Relaxed structures: P4/mbm Nb3Si2(110) on Imma Ca3GeO(100)

2 cells of Nb3Si2(110) on 1 of Ca3GeO(100), with [001] along [001]; the film is strained by −1.2% and −4.6% in the plane and +2.5% along its normal. The learned potential PET-MAD placed the film on the substrate, for up to three pairs of terminations. DFT then relaxed up to 6 Å on each side of the interface, with the rest of the substrate held and the rest of the film rigid, and the same atoms of each slab alone.

The interface (42 Ca, 14 Ge, 36 Nb, 14 O and 24 Si atoms), relaxed in r2SCAN+rVV10:
130
Lattice="6.6705 0 0 0 9.3867 0 0 0 50.4" pbc="T T F"
Ca 4.496 0.031 6.505
Ca 4.495 4.67 6.504
Ca 0.253 2.347 7.613
O 6.474 0.026 7.706
O 6.474 4.665 7.706
Ca 6.65 7.04 7.741
Ge 3.416 2.347 7.923
Ge 3.474 7.04 7.881
Ca 1.809 4.797 9.191
Ca 1.81 9.283 9.19
Ca 5.168 0.16 9.583
Ca 5.168 4.531 9.584
Ge 0.052 7.043 11.041
Ca 3.547 7.04 11.039
O 3.345 0.004 11.074
Ge 0.036 2.346 11.103
Ca 3.066 2.346 11.078
O 3.345 4.689 11.074
Ca 5.003 0.205 12.708
Ca 5.003 4.488 12.708
Ca 1.668 4.899 12.708
Ca 1.668 9.181 12.708
O 0 0 14.367
Ca 0.286 2.347 14.367
Ge 3.344 2.347 14.367
O 0 4.693 14.367
Ge 3.326 7.04 14.367
Ca 6.384 7.04 14.367
Ca 5.003 0.205 16.027
Ca 5.003 4.488 16.027
Ca 1.668 4.899 16.027
Ca 1.668 9.181 16.027
O 3.335 0 17.687
Ca 3.049 2.347 17.687
Ge 6.662 2.347 17.687
O 3.335 4.693 17.687
Ge 0.009 7.04 17.687
Ca 3.621 7.04 17.687
Ca 5.003 0.205 19.347
Ca 5.003 4.488 19.347
Ca 1.668 4.899 19.347
Ca 1.668 9.181 19.347
O 0 0 21.007
Ca 0.286 2.347 21.007
Ge 3.344 2.347 21.007
O 0 4.693 21.007
Ge 3.326 7.04 21.007
Ca 6.384 7.04 21.007
Ca 5.003 0.205 22.666
Ca 5.003 4.488 22.666
Ca 1.668 4.899 22.666
Ca 1.668 9.181 22.666
Ge 0.046 2.347 24.195
Ca 3.6 7.04 24.155
Ge 0.059 7.041 24.337
Ca 3.05 2.348 24.376
O 3.379 4.74 24.351
O 3.379 9.341 24.351
Ca 5.313 0.166 25.745
Ca 5.314 4.529 25.745
Ca 1.892 4.967 26.307
Ca 1.891 9.117 26.305
Ge 3.486 2.349 27.404
O 6.637 4.719 27.471
O 6.637 9.363 27.471
Ca 0.487 2.348 27.668
Ca 6.657 7.042 28.123
Ge 3.158 7.041 28.943
Ca 4.913 0.338 28.994
Ca 4.914 4.359 28.993
Si 3.024 2.349 30.323
Si 6.554 2.349 30.525
Nb 1.479 7.043 31.106
Nb 4.798 7.043 31.102
Nb 3.087 -0.001 31.609
Nb 3.087 4.7 31.609
Nb 6.501 4.744 31.705
Nb 6.501 9.343 31.706
Nb 1.485 2.351 32.532
Nb 4.781 2.351 32.467
Si 3.134 7.043 32.929
Si 6.471 7.043 32.94
Si 3.146 1.154 34.097
Si 6.455 1.165 34.109
Si 3.145 3.547 34.098
Si 6.455 3.536 34.11
Nb 1.464 5.423 34.133
Nb 4.8 5.433 34.138
Nb 1.464 8.665 34.133
Nb 4.801 8.654 34.138
Si 3.131 7.043 35.337
Si 6.468 7.043 35.344
Nb 1.466 2.35 35.799
Nb 4.8 2.35 35.803
Nb 3.133 0.004 36.542
Nb 6.468 0.004 36.542
Nb 3.13 4.697 36.545
Nb 6.465 4.697 36.545
Nb 1.464 7.043 37.294
Nb 4.8 7.043 37.294
Si 3.133 2.35 37.748
Si 6.468 2.35 37.748
Nb 1.465 0.741 38.979
Nb 4.8 0.741 38.979
Nb 1.465 3.958 38.981
Nb 4.8 3.958 38.981
Si 3.133 5.872 38.98
Si 6.468 5.872 38.98
Si 3.132 8.215 38.979
Si 6.467 8.215 38.979
Si 3.132 2.35 40.194
Si 6.467 2.35 40.194
Nb 1.464 7.046 40.611
Nb 4.8 7.046 40.611
Nb 3.13 0.01 41.404
Nb 6.466 0.01 41.404
Nb 3.132 4.69 41.403
Nb 6.467 4.69 41.403
Nb 1.466 2.349 42.152
Nb 4.801 2.349 42.152
Si 3.132 7.043 42.642
Si 6.467 7.043 42.642
Nb 1.465 5.378 43.534
Nb 4.8 5.378 43.534
Nb 1.464 8.71 43.536
Nb 4.799 8.71 43.536
Si 3.132 3.518 43.95
Si 6.468 3.518 43.95
Si 3.131 1.185 43.951
Si 6.466 1.185 43.951

The strained slab of P4/mbm Nb3Si2(110) alone (36 Nb and 24 Si atoms), relaxed in r2SCAN+rVV10:
60
Lattice="6.6705 0 0 0 9.3867 0 0 0 26.88" pbc="T T F"
Si 3.135 2.352 6.687
Si 6.471 2.352 6.687
Nb 1.468 7.046 7.32
Nb 4.803 7.046 7.32
Nb 3.135 4.705 7.841
Nb 6.471 4.705 7.841
Nb 3.136 9.385 7.841
Nb 6.471 9.385 7.841
Nb 1.468 2.353 8.754
Nb 4.803 2.353 8.754
Si 3.136 7.045 9.126
Si 6.471 7.045 9.126
Si 3.136 1.155 10.314
Si 6.471 1.155 10.314
Si 3.136 3.55 10.315
Si 6.471 3.55 10.315
Nb 1.468 5.437 10.352
Nb 4.803 5.437 10.352
Nb 1.468 8.653 10.352
Nb 4.803 8.653 10.352
Si 3.136 7.045 11.545
Si 6.471 7.045 11.545
Nb 1.468 2.352 12.013
Nb 4.803 2.352 12.013
Nb 3.136 0.006 12.752
Nb 6.472 0.006 12.752
Nb 3.134 4.699 12.755
Nb 6.469 4.699 12.755
Nb 1.468 7.045 13.504
Nb 4.803 7.045 13.504
Si 3.136 2.352 13.957
Si 6.472 2.352 13.957
Nb 1.468 0.743 15.188
Nb 4.804 0.743 15.188
Nb 1.469 3.96 15.191
Nb 4.804 3.96 15.191
Si 3.136 5.874 15.19
Si 6.471 5.874 15.19
Si 3.135 8.217 15.189
Si 6.471 8.217 15.189
Si 3.136 2.352 16.404
Si 6.471 2.352 16.404
Nb 1.468 7.048 16.821
Nb 4.803 7.048 16.821
Nb 3.134 0.012 17.613
Nb 6.469 0.012 17.613
Nb 3.136 4.692 17.613
Nb 6.471 4.692 17.613
Nb 1.469 2.351 18.362
Nb 4.804 2.351 18.362
Si 3.135 7.045 18.852
Si 6.471 7.045 18.852
Nb 1.469 5.38 19.744
Nb 4.804 5.38 19.744
Nb 1.468 8.712 19.746
Nb 4.803 8.712 19.746
Si 3.135 1.187 20.161
Si 6.47 1.187 20.161
Si 3.136 3.519 20.159
Si 6.471 3.519 20.159

The interface (42 Ca, 14 Ge, 36 Nb, 14 O and 24 Si atoms), relaxed in r2SCAN+rVV10:
130
Lattice="6.6705 0 0 0 9.3867 0 0 0 51.2" pbc="T T F"
Ca 4.496 0.031 6.739
Ca 4.495 4.67 6.738
Ca 0.253 2.347 7.847
O 6.474 0.026 7.94
O 6.474 4.665 7.94
Ca 6.65 7.04 7.975
Ge 3.474 7.04 8.115
Ge 3.416 2.347 8.157
Ca 1.809 4.797 9.425
Ca 1.81 9.283 9.424
Ca 5.168 0.16 9.818
Ca 5.168 4.531 9.818
O 3.345 0.004 11.308
Ge 0.036 2.346 11.337
Ca 3.066 2.346 11.312
O 3.345 4.689 11.308
Ge 0.052 7.043 11.275
Ca 3.547 7.04 11.273
Ca 5.003 0.205 12.942
Ca 5.003 4.488 12.942
Ca 1.668 4.899 12.942
Ca 1.668 9.181 12.942
O 0 0 14.601
Ca 0.286 2.347 14.601
Ge 3.344 2.347 14.601
O 0 4.693 14.601
Ge 3.326 7.04 14.601
Ca 6.384 7.04 14.601
Ca 5.003 0.205 16.261
Ca 5.003 4.488 16.261
Ca 1.668 4.899 16.261
Ca 1.668 9.181 16.261
O 3.335 0 17.921
Ca 3.049 2.347 17.921
Ge 6.662 2.347 17.921
O 3.335 4.693 17.921
Ge 0.009 7.04 17.921
Ca 3.621 7.04 17.921
Ca 5.003 0.205 19.581
Ca 5.003 4.488 19.581
Ca 1.668 4.899 19.581
Ca 1.668 9.181 19.581
O 0 0 21.241
Ca 0.286 2.347 21.241
Ge 3.344 2.347 21.241
O 0 4.693 21.241
Ge 3.326 7.04 21.241
Ca 6.384 7.04 21.241
Ca 5.003 0.205 22.9
Ca 5.003 4.488 22.9
Ca 1.668 4.899 22.9
Ca 1.668 9.181 22.9
Ge 0.008 2.355 24.481
O 3.352 4.688 24.511
Ge 6.669 7.043 24.494
O 3.339 9.38 24.507
Ca 3.124 2.325 24.562
Ca 3.539 7.042 24.571
Ca 5.127 0.081 26.082
Ca 1.589 4.784 26.069
Ca 5.045 4.585 26.365
Ca 1.67 9.296 26.461
Ge 3.306 2.259 27.642
Ge 3.35 7.076 27.665
O 0.211 4.668 27.761
O 6.458 9.379 27.876
Ca 0.158 2.394 28.21
Ca 0.014 6.923 28.223
Ca 4.512 0.005 29.12
Ca 2.623 4.671 29.089
Si 4.546 3.52 31.102
Si 4.545 5.797 31.105
Si 0.938 3.525 31.164
Si 0.937 5.798 31.164
Nb 2.735 7.569 31.333
Nb 2.734 1.755 31.354
Nb 6.082 1.609 31.624
Nb 6.079 7.71 31.625
Si 1.179 9.351 32.314
Si 4.306 9.353 32.307
Nb 2.746 4.663 32.905
Nb 6.072 4.66 33.036
Nb 1.082 2.312 33.635
Nb 4.395 2.312 33.633
Nb 1.083 7.006 33.636
Nb 4.396 7.007 33.634
Nb 2.74 9.351 34.419
Nb 6.076 9.352 34.409
Si 1.105 4.659 34.873
Si 4.379 4.659 34.875
Si 1.072 1.137 36.074
Si 4.407 1.137 36.074
Nb 2.74 3.049 36.074
Nb 6.075 3.049 36.074
Nb 2.74 6.266 36.076
Nb 6.076 6.266 36.076
Si 1.073 8.181 36.075
Si 4.408 8.181 36.075
Si 1.073 4.658 37.307
Si 4.408 4.658 37.307
Nb 2.74 9.353 37.76
Nb 6.075 9.353 37.76
Nb 1.07 2.312 38.511
Nb 4.406 2.312 38.511
Nb 1.073 7.006 38.508
Nb 4.408 7.006 38.508
Nb 2.74 4.658 39.239
Nb 6.075 4.658 39.239
Si 1.072 9.352 39.698
Si 4.408 9.352 39.698
Nb 2.741 1.566 40.887
Nb 6.077 1.566 40.887
Si 1.073 3.465 40.931
Si 4.408 3.465 40.931
Si 1.072 5.853 40.93
Si 4.408 5.853 40.93
Nb 2.74 7.751 40.887
Nb 6.076 7.751 40.887
Si 1.074 9.351 42.102
Si 4.409 9.351 42.102
Nb 2.74 4.662 42.494
Nb 6.075 4.662 42.494
Nb 1.073 2.291 43.37
Nb 4.408 2.291 43.37
Nb 1.071 7.027 43.373
Nb 4.406 7.027 43.373
Nb 2.742 9.353 43.906
Nb 6.077 9.353 43.906
Si 1.065 4.66 44.543
Si 4.4 4.66 44.543

The strained slab of P4/mbm Nb3Si2(110) alone (36 Nb and 24 Si atoms), relaxed in r2SCAN+rVV10:
60
Lattice="6.6705 0 0 0 9.3867 0 0 0 26.88" pbc="T T F"
Si 1.114 3.513 6.679
Si 4.449 3.513 6.679
Si 1.114 5.779 6.68
Si 4.449 5.779 6.68
Nb 2.781 1.665 7.149
Nb 6.117 1.666 7.15
Nb 2.781 7.626 7.149
Nb 6.117 7.626 7.15
Si 1.114 9.339 7.984
Si 4.449 9.339 7.984
Nb 2.782 4.646 8.547
Nb 6.117 4.646 8.547
Nb 1.114 2.3 9.238
Nb 4.449 2.3 9.238
Nb 1.114 6.992 9.239
Nb 4.449 6.992 9.239
Nb 2.781 9.339 10.055
Nb 6.117 9.339 10.055
Si 1.114 4.646 10.479
Si 4.449 4.646 10.479
Si 1.113 1.125 11.691
Si 4.449 1.125 11.691
Nb 2.781 3.037 11.691
Nb 6.117 3.037 11.691
Nb 2.782 6.254 11.693
Nb 6.117 6.254 11.693
Si 1.114 8.168 11.692
Si 4.449 8.168 11.692
Si 1.114 4.645 12.923
Si 4.449 4.645 12.923
Nb 2.781 9.34 13.376
Nb 6.117 9.34 13.376
Nb 1.112 2.3 14.127
Nb 4.447 2.3 14.127
Nb 1.115 6.994 14.124
Nb 4.45 6.994 14.124
Nb 2.781 4.645 14.855
Nb 6.116 4.645 14.855
Si 1.114 9.339 15.315
Si 4.449 9.339 15.315
Nb 2.783 1.554 16.504
Nb 6.118 1.554 16.504
Si 1.114 3.452 16.548
Si 4.45 3.452 16.548
Si 1.114 5.841 16.546
Si 4.449 5.841 16.546
Nb 2.782 7.739 16.504
Nb 6.117 7.739 16.504
Si 1.115 9.339 17.718
Si 4.45 9.339 17.718
Nb 2.781 4.649 18.11
Nb 6.117 4.649 18.11
Nb 1.114 2.278 18.986
Nb 4.45 2.278 18.986
Nb 1.112 7.014 18.989
Nb 4.447 7.014 18.989
Nb 2.783 9.341 19.523
Nb 6.118 9.341 19.523
Si 1.106 4.647 20.16
Si 4.441 4.647 20.16
